Relaxed crystal structures

Zr3B2N2 (P63/mmc), relaxed in r2SCAN:
{"group": "P6_3/mmc", "cell": {"a": 3.205, "c": 17.816}, "sites": [["Zr", "2a", 0, 0, 0], ["Zr", "4f", "1/3", "2/3", 0.6524], ["N", "4f", "1/3", "2/3", 0.0709], ["B", "2b", 0, 0, 0.25], ["B", "2c", "1/3", "2/3", 0.25]]}

Zr4SiB2N2 (P-6m2), relaxed in r2SCAN:
{"group": "P-6m2", "cell": {"a": 3.211, "c": 13.044}, "sites": [["Si", "1a", 0, 0, 0], ["Zr", "2h", "1/3", "2/3", 0.1601], ["N", "2i", "2/3", "1/3", 0.2584], ["Zr", "2g", 0, 0, 0.3646], ["B", "1d", "1/3", "2/3", 0.5], ["B", "1f", "2/3", "1/3", 0.5]]}

Zr7PtB8N2 (P-6m2), relaxed in r2SCAN:
{"group": "P-6m2", "cell": {"a": 3.2, "c": 23.748}, "sites": [["Pt", "1a", 0, 0, 0], ["Zr", "2h", "1/3", "2/3", 0.0902], ["N", "2i", "2/3", "1/3", 0.1431], ["Zr", "2g", 0, 0, 0.203], ["B", "2h", "1/3", "2/3", 0.2765], ["B", "2i", "2/3", "1/3", 0.2775], ["Zr", "2g", 0, 0, 0.3511], ["B", "2h", "1/3", "2/3", 0.4256], ["B", "2i", "2/3", "1/3", 0.4256], ["Zr", "1b", 0, 0, 0.5]]}

ZrPtB (P-3m1), no spin, relaxed in r2SCAN:
{"group": "P-3m1", "cell": {"a": 3.096, "c": 10.156}, "sites": [["B", "2d", "1/3", "2/3", -0.0011], ["Zr", "2c", 0, 0, 0.1732], ["Pt", "2d", "1/3", "2/3", 0.3872]]}

Zr5B4As2N2 (P-3m1), relaxed in r2SCAN:
{"group": "P-3m1", "cell": {"a": 3.189, "c": 20.465}, "sites": [["Zr", "1a", 0, 0, 0], ["N", "2d", "1/3", "2/3", 0.0625], ["Zr", "2d", "2/3", "1/3", 0.1329], ["B", "2c", 0, 0, 0.219], ["B", "2d", "1/3", "2/3", 0.219], ["Zr", "2d", "2/3", "1/3", 0.3021], ["As", "2d", "1/3", "2/3", 0.4117]]}

Zr5Si2B4N2 (P-3m1), no spin, relaxed in r2SCAN:
{"group": "P-3m1", "cell": {"a": 3.276, "c": 17.374}, "sites": [["Zr", "1a", 0, 0, 0], ["N", "2d", "1/3", "2/3", 0.0715], ["Zr", "2d", "2/3", "1/3", 0.1542], ["B", "2c", 0, 0, 0.2536], ["B", "2d", "1/3", "2/3", 0.2538], ["Zr", "2d", "2/3", "1/3", 0.3507], ["Si", "2d", "1/3", "2/3", 0.4646]]}

Zr6B4AsN3 (P-6m2), relaxed in r2SCAN:
{"group": "P-6m2", "cell": {"a": 3.253, "c": 18.908}, "sites": [["As", "1c", "1/3", "2/3", 0], ["Zr", "2g", 0, 0, 0.1035], ["B", "2h", "1/3", "2/3", 0.1931], ["B", "2i", "2/3", "1/3", 0.1923], ["Zr", "2g", 0, 0, 0.2858], ["N", "2h", "1/3", "2/3", 0.3602], ["Zr", "2i", "2/3", "1/3", 0.4232], ["N", "1b", 0, 0, 0.5]]}

Zr6B4AsN3 (P63/mmc), no spin, relaxed in r2SCAN:
{"group": "P6_3/mmc", "cell": {"a": 3.24, "c": 37.907}, "sites": [["N", "2a", 0, 0, 0], ["Zr", "4f", "1/3", "2/3", 0.0355], ["N", "4f", "2/3", "1/3", 0.0688], ["Zr", "4e", 0, 0, 0.1062], ["B", "4f", "1/3", "2/3", 0.1517], ["B", "4f", "2/3", "1/3", 0.1529], ["Zr", "4e", 0, 0, 0.1971], ["As", "2c", "1/3", "2/3", 0.25]]}

Zr8B5AsN4 (P63/mmc), relaxed in r2SCAN:
{"group": "P6_3/mmc", "cell": {"a": 3.274, "c": 48.671}, "sites": [["B", "2a", 0, 0, 0], ["Zr", "4f", "1/3", "2/3", 0.0286], ["N", "4f", "2/3", "1/3", 0.0583], ["Zr", "4e", 0, 0, 0.0846], ["N", "4f", "1/3", "2/3", 0.11], ["Zr", "4f", "2/3", "1/3", 0.1391], ["B", "4e", 0, 0, 0.1744], ["B", "4f", "1/3", "2/3", 0.1754], ["Zr", "4f", "2/3", "1/3", 0.2095], ["As", "2b", 0, 0, 0.25]]}

Zr8B5AsN4 (P63/mmc), relaxed in PBEsol:
{"group": "P6_3/mmc", "cell": {"a": 3.245, "c": 48.368}, "sites": [["B", "2a", 0, 0, 0], ["Zr", "4f", "1/3", "2/3", 0.0289], ["N", "4f", "2/3", "1/3", 0.0579], ["Zr", "4e", 0, 0, 0.0845], ["N", "4f", "1/3", "2/3", 0.1102], ["Zr", "4f", "2/3", "1/3", 0.1387], ["B", "4e", 0, 0, 0.1742], ["B", "4f", "1/3", "2/3", 0.175], ["Zr", "4f", "2/3", "1/3", 0.2091], ["As", "2b", 0, 0, 0.25]]}

Hf2Zr6B5AsN4 (P63/mmc), relaxed in r2SCAN:
{"group": "P6_3/mmc", "cell": {"a": 3.269, "c": 48.316}, "sites": [["B", "2a", 0, 0, 0], ["Zr", "4f", "1/3", "2/3", 0.0288], ["N", "4f", "2/3", "1/3", 0.0588], ["Zr", "4e", 0, 0, 0.0853], ["N", "4f", "1/3", "2/3", 0.1109], ["Zr", "4f", "2/3", "1/3", 0.1402], ["B", "4e", 0, 0, 0.1759], ["B", "4f", "1/3", "2/3", 0.1771], ["Hf", "4f", "2/3", "1/3", 0.2104], ["As", "2b", 0, 0, 0.25]]}

Zr8B6N4Te (P-6m2), relaxed in r2SCAN:
{"group": "P-6m2", "cell": {"a": 3.248, "c": 25.485}, "sites": [["Te", "1c", "1/3", "2/3", 0], ["Zr", "2g", 0, 0, 0.0875], ["B", "2h", "1/3", "2/3", 0.1535], ["B", "2i", "2/3", "1/3", 0.1527], ["Zr", "2g", 0, 0, 0.2209], ["N", "2i", "2/3", "1/3", 0.2776], ["Zr", "2h", "1/3", "2/3", 0.3263], ["N", "2g", 0, 0, 0.3757], ["Zr", "2i", "2/3", "1/3", 0.4323], ["B", "1b", 0, 0, 0.5], ["B", "1d", "1/3", "2/3", 0.5]]}

Zr8B5AsN4 (P-3m1), relaxed in r2SCAN:
{"group": "P-3m1", "cell": {"a": 3.227, "c": 49.659}, "sites": [["Zr", "2d", "1/3", "2/3", 0.0273], ["N", "2d", "2/3", "1/3", 0.0553], ["Zr", "2c", 0, 0, 0.0804], ["N", "2d", "1/3", "2/3", 0.1068], ["Zr", "2d", "2/3", "1/3", 0.1357], ["B", "2c", 0, 0, 0.1701], ["B", "2d", "1/3", "2/3", 0.1713], ["Zr", "2d", "2/3", "1/3", 0.2051], ["As", "2c", 0, 0, 0.2459], ["Zr", "2d", "2/3", "1/3", 0.2868], ["B", "2c", 0, 0, 0.321], ["B", "2d", "1/3", "2/3", 0.321], ["Zr", "2d", "2/3", "1/3", 0.3562], ["N", "2c", 0, 0, 0.3853], ["Zr", "2d", "1/3", "2/3", 0.4103], ["N", "2d", "2/3", "1/3", 0.436], ["Zr", "2c", 0, 0, 0.4652], ["B", "2d", "1/3", "2/3", 0.4996]]}

Zr8B5AsN4 (R-3m), relaxed in r2SCAN:
{"group": "R-3m", "cell": {"a": 3.232, "c": 148.564}, "sites": [["Zr", "6c", 0, 0, 0.6756], ["N", "6c", 0, 0, 0.0181], ["Zr", "6c", 0, 0, 0.36], ["N", "6c", 0, 0, 0.7021], ["Zr", "6c", 0, 0, 0.0451], ["B", "6c", 0, 0, 0.3899], ["B", "6c", 0, 0, 0.7236], ["Zr", "6c", 0, 0, 0.0683], ["As", "6c", 0, 0, 0.4152], ["Zr", "6c", 0, 0, 0.0955], ["B", "6c", 0, 0, 0.4402], ["B", "6c", 0, 0, 0.7736], ["Zr", "6c", 0, 0, 0.1187], ["N", "6c", 0, 0, 0.4617], ["Zr", "6c", 0, 0, 0.8034], ["N", "6c", 0, 0, 0.1453], ["Zr", "6c", 0, 0, 0.4884], ["B", "6c", 0, 0, 0.1668]]}
